Relaxed structures: Fm-3m Pd(111) on R-3m Ba3P2O8(0001)

4 cells of Pd(111) on 1 of Ba3P2O8(0001), with [01-1] along [1-210]; the film is strained by +1.1% and +1.1% in the plane and −0.9% along its normal. The learned potential PET-MAD placed the film on the substrate, for up to three pairs of terminations. DFT then relaxed up to 6 Å on each side of the interface, with the rest of the substrate held and the rest of the film rigid, and the same atoms of each slab alone.

The interface (Ba9O24P6Pd24), relaxed in r2SCAN+rVV10:
63
Lattice="5.575 0 0 -2.7875 4.8281 0 0 0 46.08" pbc="T T F"
Ba -2.787 4.827 6.788
O 2.78 0.162 7.215
O 1.535 2.341 7.221
O 4.044 2.331 7.223
P 2.786 1.609 7.758
O 2.785 1.602 9.301
Ba 0.001 3.222 9.259
O -2.787 4.827 9.313
P 0 0 10.853
O 0 1.455 11.374
O -1.528 4.101 11.374
O 1.528 4.101 11.374
Ba 2.787 1.609 11.915
Ba 0 3.219 13.64
O 1.26 0.727 14.18
O 4.315 0.727 14.18
O 2.788 3.373 14.18
P 0 0 14.711
O 0 0 16.245
Ba 2.787 1.609 16.261
O 0 3.219 16.277
P 0 3.219 17.812
O -1.26 2.491 18.342
O 1.26 2.491 18.342
O 0 4.673 18.342
Ba 0 0 18.882
Ba 2.787 1.609 20.607
O -0.001 1.757 21.11
O -1.266 3.95 21.125
O 1.266 3.95 21.12
P 0 3.216 21.628
O 0.005 3.203 23.162
Ba -0.005 0.014 23.282
O 2.796 1.588 23.291
P 2.787 1.61 24.837
O 2.786 3.07 25.348
O 1.525 0.887 25.367
O 4.046 0.887 25.379
Ba -0.001 3.223 25.676
Pd 1.381 0.815 28.174
Pd 4.172 0.815 28.169
Pd 2.776 3.232 28.179
Pd -0.015 3.232 28.444
Pd 2.779 1.617 30.435
Pd -0.01 1.583 30.5
Pd -1.433 4.049 30.508
Pd 1.413 4.049 30.502
Pd 2.771 0.016 32.682
Pd 5.557 0.013 32.706
Pd 1.382 2.423 32.681
Pd 4.161 2.423 32.681
Pd 1.377 0.816 34.894
Pd 4.164 0.816 34.894
Pd -0.017 3.231 34.894
Pd 2.77 3.231 34.894
Pd -0.014 1.621 37.095
Pd 2.773 1.621 37.095
Pd -1.408 4.035 37.095
Pd 1.379 4.035 37.095
Pd 2.772 0.014 39.324
Pd 5.559 0.014 39.324
Pd 1.378 2.428 39.324
Pd 4.166 2.428 39.324

The strained slab of Fm-3m Pd(111) alone (Pd24), relaxed in r2SCAN+rVV10:
24
Lattice="5.575 0 0 -2.7875 4.8281 0 0 0 25.6" pbc="T T F"
Pd 1.383 0.82 7.272
Pd 4.167 0.818 7.276
Pd -0.015 3.236 7.274
Pd 2.774 3.232 7.274
Pd -0.017 1.622 9.5
Pd 2.774 1.623 9.505
Pd -1.409 4.039 9.503
Pd 1.377 4.036 9.504
Pd 2.773 0.011 11.7
Pd 5.559 0.01 11.7
Pd 1.378 2.424 11.701
Pd 4.167 2.425 11.699
Pd 1.38 0.814 13.898
Pd 4.167 0.814 13.898
Pd -0.014 3.228 13.898
Pd 2.774 3.228 13.898
Pd -0.011 1.618 16.099
Pd 2.776 1.618 16.099
Pd -1.405 4.032 16.099
Pd 1.383 4.032 16.099
Pd 2.775 0.012 18.328
Pd 5.562 0.012 18.328
Pd 1.381 2.426 18.328
Pd 4.169 2.426 18.328
